Relaxed surfaces of PaV2Si2C (P4/mmm)

Miller indices refer to the conventional cell with roughly a = 4.0 Å, c = 5.2 Å. A slab's termination, or an adsorbate's site, needn't be the most stable one. Unless it was free, the lattice is the bulk crystal's, which may come from another functional.

A (111) slab (10 C, 10 Pa, 20 Si and 20 V atoms), relaxed in r2SCAN:
60
Lattice="6.6 0 0 1.6168 10.3307 0 0 0 28.0589" pbc="T T F"
C 2.279 1.105 8.077
Si 1.768 4.207 8.406
Si 6.012 9.13 8.432
V 0.838 1.944 9.022
V 3.659 9.783 9.012
Pa 4.022 1.927 9.082
V 6.151 4.498 9.173
Pa 1.553 7.133 9.217
V 4.865 7.185 9.158
Si 3.745 4.999 9.31
Si 7.833 10.142 9.438
C 6.124 2.925 10.207
C 3.597 8.129 10.196
Si 1.931 0.928 10.992
Si 6.044 6.102 10.961
V 6.135 1.372 11.5
V 4.905 3.944 11.491
Pa 1.624 3.956 11.548
V 3.651 6.542 11.505
V 2.399 9.118 11.517
Pa 5.72 9.14 11.555
Si 3.768 1.821 12.09
Si 1.27 6.977 12.103
C 3.661 4.945 12.736
C 7.763 10.115 12.763
Si 6.055 2.924 13.451
Si 3.565 8.084 13.453
Pa 1.616 0.781 14.022
V 4.909 0.787 14.034
V 3.671 3.363 14.029
V 2.433 5.938 14.025
Pa 5.726 5.944 14.037
V 7.779 8.528 14.029
Si 1.287 3.801 14.608
Si 5.393 8.972 14.606
C 3.681 1.78 15.323
C 1.196 6.941 15.296
Si 3.574 4.904 15.969
Si 7.689 10.079 15.956
Pa 5.718 2.769 16.51
Pa 3.239 7.916 16.504
V 6.56 7.938 16.542
V 3.691 0.183 16.554
V 2.437 2.782 16.568
V 1.207 5.353 16.558
Si 1.298 0.623 17.098
Si 5.411 5.797 17.067
C 1.218 3.8 17.852
C 5.362 8.927 17.863
Si 1.125 6.914 18.621
Si 3.597 1.726 18.749
Pa 7.405 9.923 18.842
V 1.191 2.227 18.886
V 4.094 9.871 18.9
Pa 3.32 4.798 18.977
V 6.504 4.781 19.037
V 5.3 7.273 19.047
Si 2.947 7.926 19.627
Si 5.574 2.518 19.653
C 5.063 5.621 19.982

A (101) slab (10 C, 10 Pa, 20 Si and 20 V atoms), relaxed in r2SCAN:
60
Lattice="4.0552 0 0 0 13.1999 0 0 0 31.4972" pbc="T T F"
V 2.028 1.817 7.87
C 0 2.254 7.892
Si 2.028 6.001 8.419
Si 2.028 12.613 8.381
V 0 0.737 9.259
V 0 7.174 9.318
Pa 0 4.034 9.369
Pa 0 10.784 9.516
Si 2.028 8.564 10.006
Si 2.028 1.918 10.249
C 0 6.187 10.935
V 2.028 6.158 10.98
V 2.028 12.741 10.968
C 0 12.777 10.961
Si 2.028 10.312 11.637
Si 2.028 3.772 11.652
V 0 4.943 12.525
Pa 0 1.604 12.55
Pa 0 8.219 12.569
V 0 11.494 12.558
Si 2.028 6.076 13.445
Si 2.028 12.641 13.442
C 0 3.678 14.14
V 2.028 3.675 14.137
V 2.028 10.263 14.147
C 0 10.262 14.154
Si 2.028 1.29 14.866
Si 2.028 7.897 14.881
V 0 2.424 15.74
Pa 0 5.725 15.749
Pa 0 12.325 15.749
V 0 9.026 15.757
Si 2.028 3.554 16.617
Si 2.028 10.16 16.631
C 0 1.188 17.343
V 2.028 1.187 17.35
C 0 7.773 17.357
V 2.028 7.775 17.36
Si 2.028 5.374 18.052
Si 2.028 12.009 18.055
Pa 0 3.231 18.928
Pa 0 9.846 18.947
V 0 13.157 18.939
V 0 6.507 18.973
Si 2.028 7.678 19.845
Si 2.028 1.138 19.86
V 2.028 5.293 20.517
C 0 11.873 20.536
V 2.028 11.91 20.529
C 0 5.263 20.562
Si 2.028 9.533 21.248
Si 2.028 2.886 21.491
Pa 0 0.667 21.981
Pa 0 7.416 22.128
V 0 4.277 22.179
V 0 10.713 22.238
Si 2.028 5.449 23.078
Si 2.028 12.037 23.116
C 0 9.197 23.605
V 2.028 9.633 23.627

A (102) slab (10 C, 10 Pa, 20 Si and 20 V atoms), relaxed in r2SCAN:
60
Lattice="8.1103 0 0 0 9.6381 0 0 0 26.4545" pbc="T T F"
V 0 9.245 7.98
Si 2.031 4.993 8.597
Si 6.079 4.993 8.597
Si 2.062 0.525 8.817
Si 6.048 0.525 8.817
C 0 7.646 8.834
V 2.087 7.529 8.856
V 6.023 7.529 8.856
C 4.055 7.711 9.024
Pa 0 2.868 9.066
Pa 4.055 2.889 9.05
V 0 5.923 9.844
V 4.055 5.889 9.843
Si 2.028 1.695 10.887
Si 6.082 1.695 10.887
Pa 0 9.047 11.037
Pa 4.055 9.031 11.009
C 0 4.234 11.051
V 2.029 4.222 11.065
C 4.055 4.238 11.07
V 6.081 4.222 11.065
Si 2.017 6.706 11.136
Si 6.093 6.706 11.136
V 4.055 2.486 12.136
V 0 2.501 12.157
Si 2.026 7.966 13.094
Si 6.085 7.966 13.094
C 0 0.805 13.217
V 2.028 0.808 13.227
C 4.055 0.81 13.238
V 6.083 0.808 13.227
Pa 0 5.63 13.229
Pa 4.055 5.623 13.225
Si 2.029 3.288 13.36
Si 6.081 3.288 13.36
V 0 8.768 14.319
V 4.055 8.753 14.297
Si 2.038 4.547 15.319
Si 6.072 4.547 15.319
Pa 0 2.222 15.446
Pa 4.055 2.206 15.417
C 0 7.016 15.385
V 2.026 7.031 15.389
C 4.055 7.019 15.403
V 6.085 7.031 15.389
Si 2.027 9.559 15.568
Si 6.083 9.559 15.568
V 4.055 5.33 16.611
V 0 5.364 16.612
C 0 3.543 17.43
Pa 0 8.364 17.404
Pa 4.055 8.386 17.388
Si 1.993 1.09 17.638
Si 6.117 1.09 17.638
C 4.055 3.608 17.621
V 1.968 3.725 17.598
V 6.142 3.725 17.598
Si 2.024 6.261 17.857
Si 6.086 6.261 17.857
V 4.055 2.009 18.474

A (301) slab (16 C, 16 Pa, 32 Si and 32 V atoms), relaxed in r2SCAN:
96
Lattice="4.0552 0 0 0 32.2788 0 0 0 25.9669" pbc="T T F"
C 0 2.95 7.751
V 2.028 2.531 7.88
Si 2.028 11.348 8.189
Si 2.028 27.452 8.193
V 0 12.853 8.544
V 0 28.968 8.528
Pa 0 5.105 8.614
Si 2.028 14.348 8.728
Pa 0 21.454 8.7
Si 2.028 30.477 8.692
C 0 7.609 8.849
C 0 23.79 8.872
V 2.028 7.597 9.076
V 2.028 23.74 9.109
Si 2.028 0.514 9.237
Si 2.028 16.676 9.296
V 0 2.001 9.59
Pa 0 9.967 9.802
V 0 18.066 9.768
Pa 0 26.11 9.829
Si 2.028 19.564 9.858
Si 2.028 3.443 10.067
C 0 12.53 10.414
C 0 28.674 10.407
V 2.028 12.518 10.486
V 2.028 28.673 10.47
Si 2.028 5.718 10.645
Si 2.028 21.811 10.691
V 0 7.047 11.026
Pa 0 15.103 10.966
Pa 0 31.253 10.971
V 0 23.179 11.062
Si 2.028 8.392 11.375
Si 2.028 24.55 11.413
C 0 1.5 11.591
V 2.028 1.494 11.608
C 0 17.689 11.619
V 2.028 17.672 11.652
Si 2.028 10.612 12.015
Si 2.028 26.797 12.035
Pa 0 4.045 12.287
Pa 0 20.209 12.33
V 0 12.065 12.39
V 0 28.223 12.368
Si 2.028 13.493 12.74
Si 2.028 29.625 12.737
C 0 6.538 12.958
V 2.028 6.532 12.963
C 0 22.684 13.009
V 2.028 22.69 13.004
Si 2.028 15.729 13.227
Si 2.028 31.876 13.23
V 0 0.999 13.599
Pa 0 9.013 13.637
V 0 17.157 13.577
Pa 0 25.177 13.68
Si 2.028 2.426 13.932
Si 2.028 18.61 13.952
C 0 11.533 14.348
V 2.028 11.55 14.315
C 0 27.722 14.376
V 2.028 27.728 14.358
Si 2.028 4.672 14.554
Si 2.028 20.83 14.592
V 0 6.044 14.905
V 0 22.175 14.941
Pa 0 14.119 15.001
Pa 0 30.248 14.996
Si 2.028 7.411 15.276
Si 2.028 23.505 15.321
V 2.028 0.549 15.497
V 2.028 16.704 15.481
C 0 0.548 15.56
C 0 16.693 15.553
Si 2.028 25.779 15.9
Pa 0 3.112 16.137
Si 2.028 9.658 16.108
V 0 11.156 16.199
Pa 0 19.255 16.165
V 0 27.221 16.377
Si 2.028 12.546 16.671
Si 2.028 28.708 16.73
V 2.028 5.482 16.858
V 2.028 21.625 16.891
C 0 5.432 17.095
C 0 21.613 17.118
Si 2.028 14.874 17.239
Pa 0 7.768 17.267
Si 2.028 31.024 17.275
V 0 0.254 17.438
V 0 16.369 17.423
Pa 0 24.117 17.353
Si 2.028 1.77 17.774
Si 2.028 17.874 17.778
V 2.028 26.691 18.087
C 0 26.272 18.216

A (113) slab (14 C, 14 Pa, 28 Si and 28 V atoms), relaxed in r2SCAN:
84
Lattice="10.4564 0 0 -3.1453 11.03 0 0 0 25.8942" pbc="T T F"
Si 5.432 10.499 7.927
Si 7.176 5.022 7.997
C 1.311 0.375 8.182
V -0.317 1.315 8.52
V -2.723 9.747 8.518
V -1.114 4 8.573
V -1.987 7.041 8.567
Pa 2.683 9.703 8.746
Si 1.255 3.443 8.83
Pa 4.258 4.204 8.755
Si -0.274 8.764 8.838
Si 5.407 1.545 9.305
C 8.65 2.449 9.284
Si 3.82 7.049 9.311
C 7.061 7.996 9.272
V 7.76 0.775 9.907
V 7 3.429 9.908
V 6.18 6.294 9.901
V 5.425 8.948 9.9
Pa 2.574 0.731 9.964
Pa 1.021 6.257 10.108
Si 8.552 5.423 10.378
Si 6.915 10.916 10.512
C 5.485 4.544 10.74
C 3.893 10.057 10.735
Si 2.343 3.651 10.929
Si 0.763 9.161 10.936
V 5.444 0.073 11.469
Pa -0.539 2.824 11.489
V 4.669 2.814 11.473
V 3.888 5.586 11.478
Pa -2.122 8.344 11.479
V 3.098 8.33 11.474
Si 5.403 7.504 11.948
Si 6.976 1.99 11.954
C 3.887 1.109 12.2
C 2.305 6.621 12.192
Si -0.788 5.738 12.434
Si 0.815 0.233 12.461
V 2.329 2.152 12.934
V 1.531 4.909 12.947
Pa 6.759 4.909 12.947
V -0.042 10.424 12.947
Pa 5.186 10.424 12.947
V 0.732 7.666 12.96
Si 2.246 9.585 13.433
Si 3.849 4.08 13.46
C 0.756 3.198 13.702
C -0.825 8.709 13.695
Si 8.115 2.315 13.946
Si 6.542 7.828 13.94
V -0.037 1.488 14.42
Pa 5.184 1.474 14.415
V -0.827 4.232 14.416
V -1.608 7.004 14.422
Pa 3.601 6.994 14.405
V -2.382 9.745 14.425
Si 2.298 0.657 14.958
Si 0.719 6.167 14.965
C 8.033 5.274 15.154
C 6.48 10.791 15.159
Si 3.457 9.933 15.382
Si 4.966 4.396 15.516
Pa 2.04 3.561 15.787
Pa 0.488 9.087 15.93
V 8.093 0.87 15.994
V 7.338 3.525 15.993
V 6.518 6.389 15.986
V 5.758 9.043 15.987
C 6.457 1.823 16.622
Si -0.758 2.769 16.584
C 4.868 7.369 16.61
Si -2.345 8.273 16.589
Pa 0.379 0.115 17.148
Si 3.336 1.054 17.056
Pa -1.197 5.614 17.139
Si 1.807 6.375 17.064
V 5.049 2.777 17.327
V 4.175 5.818 17.321
V 5.785 0.071 17.377
V 3.379 8.503 17.374
C 1.751 9.444 17.712
Si 6.342 4.796 17.897
Si 4.941 10.349 17.967

A (312) slab (9 C, 9 Pa, 18 Si and 18 V atoms), relaxed in r2SCAN with the first 24 atoms held:
54
Lattice="7.7462 0 0 -0.7453 9.6092 0 0 0 26.4888" pbc="T T F"
Pa 0 3.423 11.201
C -0.373 8.227 11.201
Si 2.717 7.535 11.716
V 7.057 0.247 11.776
Si 2.907 2.569 11.836
V 2.812 5.052 11.776
C 5.996 1.876 12.352
Pa 5.623 6.681 12.352
Si 1.339 1.183 12.867
V 4.935 3.505 12.927
V 0.689 8.31 12.927
Si 0.784 5.826 12.987
Pa 4.246 0.329 13.502
C 3.873 5.134 13.502
Si 6.963 4.441 14.017
V 7.057 1.958 14.077
V 2.812 6.763 14.077
Si 6.407 9.084 14.137
Pa 2.123 3.587 14.652
C 1.75 8.392 14.652
V 1.434 0.412 15.228
V 4.935 5.216 15.228
Si 4.84 7.699 15.167
Si 5.029 2.733 15.288
V 5.086 0.631 8.445
C 4.28 8.423 8.789
C 3.551 1.606 8.947
Pa 3.454 6.375 9.166
Si 7.286 1.214 9.314
Si 6.37 5.795 9.455
V 2.843 3.313 9.597
V 6.285 8.215 9.611
C 1.713 4.917 9.937
Pa 2.145 0.176 10.196
Si 4.913 4.289 10.498
V 4.975 1.832 10.559
V 0.68 6.549 10.618
Si 4.267 8.947 10.674
C 0.369 2.046 15.825
Pa 0.018 6.854 15.759
V 2.773 8.475 16.293
V 7.031 3.725 16.373
Si 2.89 6.045 16.512
Si 3.431 1.308 16.566
Pa 6.414 0.455 16.875
C 5.97 5.322 16.972
V 4.968 6.879 17.427
Si 1.432 4.573 17.51
V 1.153 2.134 17.559
Si 0.796 9.225 17.674
Pa 4.263 3.759 17.857
V 7.111 5.074 18.509
Si 6.895 7.717 18.527
Si 6.732 2.646 18.744

A (100) slab (4 C, 4 Pa, 8 Si and 8 V atoms), relaxed in r2SCAN with the first 12 atoms held:
24
Lattice="4.0552 0 0 0 5.2072 0 0 0 29.6931" pbc="T T F"
Si 2.028 1.166 11.805
V 0 2.604 11.805
Si 2.028 4.041 11.805
Pa 0 0 13.833
C 0 2.604 13.833
V 2.028 2.604 13.833
Si 2.028 1.166 15.86
V 0 2.604 15.86
Si 2.028 4.041 15.86
Pa 0 0 17.888
C 0 2.604 17.888
V 2.028 2.604 17.888
Si 2.028 1.174 7.738
Si 2.028 4.033 7.738
V 0 2.604 7.864
Pa 0 0 9.748
C 0 2.604 9.777
V 2.028 2.604 9.835
Si 2.028 1.176 19.918
V 0 2.604 19.916
Si 2.028 4.031 19.918
Pa 0 0 21.74
V 2.028 2.604 21.883
C 0 2.604 22.141

A (201) slab (12 C, 12 Pa, 24 Si and 24 V atoms), relaxed in r2SCAN:
72
Lattice="4.0552 0 0 0 22.3522 0 0 0 26.8364" pbc="T T F"
Pa 0 0.234 8.129
Si 2.028 17.698 8.143
Si 2.028 6.199 8.315
C 0 2.529 8.582
V 2.028 13.542 8.744
C 0 13.931 8.675
V 0 19.072 8.704
V 2.028 2.455 8.811
V 0 7.674 8.806
Si 2.028 20.58 9.008
Si 2.028 9.152 9.13
Pa 0 16.055 9.597
Pa 0 4.702 9.812
Si 2.028 11.404 9.906
Si 2.028 0.345 10.15
V 0 12.838 10.412
C 0 18.54 10.52
C 0 7.185 10.647
V 2.028 18.519 10.568
V 0 1.659 10.683
V 2.028 7.17 10.707
Si 2.028 14.226 11.021
Si 2.028 2.967 11.203
Pa 0 9.684 11.468
Pa 0 20.911 11.586
Si 2.028 16.401 11.855
Si 2.028 5.133 12.069
C 0 12.137 12.353
V 2.028 12.123 12.367
V 0 17.753 12.384
V 0 6.519 12.549
C 0 0.934 12.561
V 2.028 0.933 12.576
Si 2.028 19.093 12.956
Si 2.028 7.873 13.061
Pa 0 14.595 13.304
Pa 0 3.343 13.533
Si 2.028 10.065 13.775
Si 2.028 21.197 13.881
V 0 11.419 14.287
C 0 17.004 14.276
V 2.028 17.005 14.26
V 0 0.185 14.453
C 0 5.801 14.483
V 2.028 5.815 14.47
Si 2.028 12.805 14.767
Si 2.028 1.537 14.982
Pa 0 19.379 15.251
Pa 0 8.254 15.369
Si 2.028 14.971 15.634
Si 2.028 3.712 15.815
V 2.028 10.768 16.129
C 0 10.754 16.19
V 0 16.279 16.154
C 0 21.75 16.316
V 2.028 21.771 16.269
V 0 5.1 16.425
Si 2.028 17.593 16.686
Si 2.028 6.534 16.93
Pa 0 13.236 17.024
Pa 0 1.883 17.24
Si 2.028 8.786 17.706
Si 2.028 19.71 17.829
V 0 10.264 18.03
V 2.028 15.483 18.025
V 2.028 4.396 18.092
V 0 21.218 18.132
C 0 4.007 18.162
C 0 15.409 18.254
Si 2.028 11.739 18.522
Si 2.028 0.24 18.694
Pa 0 17.704 18.707

A (301) slab (8 C, 8 Pa, 16 Si and 16 V atoms), relaxed in r2SCAN with the first 18 atoms held:
48
Lattice="4.0552 0 0 0 16.1394 0 0 0 25.6739" pbc="T T F"
V 0 7.051 11.021
Pa 0 15.121 11.021
Si 2.028 8.442 11.382
C 0 1.501 11.675
V 2.028 1.501 11.675
Si 2.028 10.699 11.968
Pa 0 4.021 12.329
V 0 12.091 12.329
Si 2.028 13.483 12.691
C 0 6.541 12.983
V 2.028 6.541 12.983
Si 2.028 15.74 13.276
V 0 0.992 13.638
Pa 0 9.061 13.638
Si 2.028 2.383 13.999
C 0 11.582 14.292
V 2.028 11.582 14.292
Si 2.028 4.64 14.585
C 0 2.932 7.805
V 2.028 2.523 7.929
Si 2.028 11.345 8.146
V 0 12.871 8.485
Pa 0 5.093 8.648
Si 2.028 14.382 8.672
C 0 7.604 8.864
V 2.028 7.585 9.099
Si 2.028 0.528 9.303
V 0 1.998 9.655
Pa 0 9.981 9.772
Si 2.028 3.436 10.115
C 0 12.559 10.353
V 2.028 12.56 10.416
Si 2.028 5.711 10.678
V 0 6.045 14.926
Pa 0 14.111 14.993
Si 2.028 7.429 15.277
V 2.028 0.531 15.544
C 0 0.528 15.605
Si 2.028 9.685 16.081
Pa 0 3.107 16.193
V 0 11.168 16.156
Si 2.028 12.531 16.661
V 2.028 5.509 16.869
C 0 5.449 17.114
Pa 0 7.795 17.261
Si 2.028 14.836 17.281
V 0 0.207 17.482
Si 2.028 1.724 17.823

A (001) slab (6 C, 6 Pa, 12 Si and 12 V atoms), relaxed in r2SCAN:
36
Lattice="4.0552 0 0 0 8.1103 0 0 0 31.1217" pbc="T T F"
Pa 0 0 8.116
Si 2.028 1.98 8.731
Si 2.028 6.13 8.731
V 2.028 4.055 10.2
V 0 2.093 10.287
V 0 6.017 10.287
V 2.028 0 10.421
C 0 4.055 10.434
C 0 0 10.468
Si 2.028 2.063 11.789
Si 2.028 6.047 11.789
Pa 0 0 12.96
Pa 0 4.055 12.981
Si 2.028 2.039 14.121
Si 2.028 6.072 14.121
C 0 0 15.546
V 2.028 0 15.55
V 0 2.028 15.561
C 0 4.055 15.575
V 2.028 4.055 15.572
V 0 6.083 15.561
Si 2.028 2.017 17.001
Si 2.028 6.094 17.001
Pa 0 0 18.14
Pa 0 4.055 18.162
Si 2.028 1.992 19.332
Si 2.028 6.118 19.332
C 0 0 20.688
C 0 4.055 20.653
V 2.028 4.055 20.7
V 0 1.962 20.835
V 0 6.148 20.835
V 2.028 0 20.922
Si 2.028 2.075 22.391
Si 2.028 6.035 22.391
Pa 0 4.055 23.006

A (101) slab (5 C, 5 Pa, 10 Si and 10 V atoms), relaxed in r2SCAN with the first 12 atoms held:
30
Lattice="4.0552 0 0 0 6.6 0 0 0 30.7808" pbc="T T F"
Pa 0 1.617 12.549
V 0 4.917 12.549
Si 2.028 6.051 13.433
C 0 3.671 14.149
V 2.028 3.671 14.149
Si 2.028 1.291 14.865
V 0 2.425 15.749
Pa 0 5.725 15.749
Si 2.028 3.56 16.632
C 0 1.179 17.348
V 2.028 1.179 17.348
Si 2.028 5.399 18.065
V 2.028 1.832 7.882
C 0 2.261 7.92
Si 2.028 6.029 8.371
V 0 0.732 9.265
Pa 0 4.053 9.389
Si 2.028 1.92 10.261
C 0 6.163 10.944
V 2.028 6.143 10.958
Si 2.028 3.777 11.668
Pa 0 3.246 18.93
V 0 6.543 18.972
Si 2.028 1.155 19.871
C 0 5.258 20.543
V 2.028 5.31 20.509
Si 2.028 2.907 21.489
Pa 0 0.691 22.005
V 0 4.295 22.188
Si 2.028 5.495 23.074

A (111) slab (5 C, 5 Pa, 10 Si and 10 V atoms), relaxed in r2SCAN with the first 11 atoms held:
30
Lattice="5.7349 0 0 2.8674 5.9445 0 0 0 27.3654" pbc="T T F"
C 5.735 4.076 12.08
Si 2.867 5.335 12.774
Pa 2.867 0.412 13.336
V 4.301 3.384 13.336
V 7.169 3.384 13.336
Si 5.735 1.433 13.898
C 2.867 2.693 14.592
Si 5.735 3.952 15.285
V 1.434 2.001 15.848
V 4.301 2.001 15.848
Pa 2.867 4.973 15.848
Si 5.735 2.02 7.686
V 1.397 0.184 8.452
V 4.338 0.184 8.452
Pa 2.867 3.098 8.506
Si 5.735 4.157 8.622
C 2.867 5.395 9.543
Si 2.867 0.769 10.267
V 4.295 4.742 10.813
V 7.175 4.742 10.813
Pa 5.735 1.8 10.864
Si 2.867 2.789 11.405
Si 2.867 0.057 16.377
C 5.735 1.345 17.166
Si 2.867 2.575 17.878
Pa 5.735 3.654 18.274
V 1.455 0.585 18.352
V 4.28 0.585 18.352
Si 2.867 4.654 18.845
C 5.735 5.634 19.247
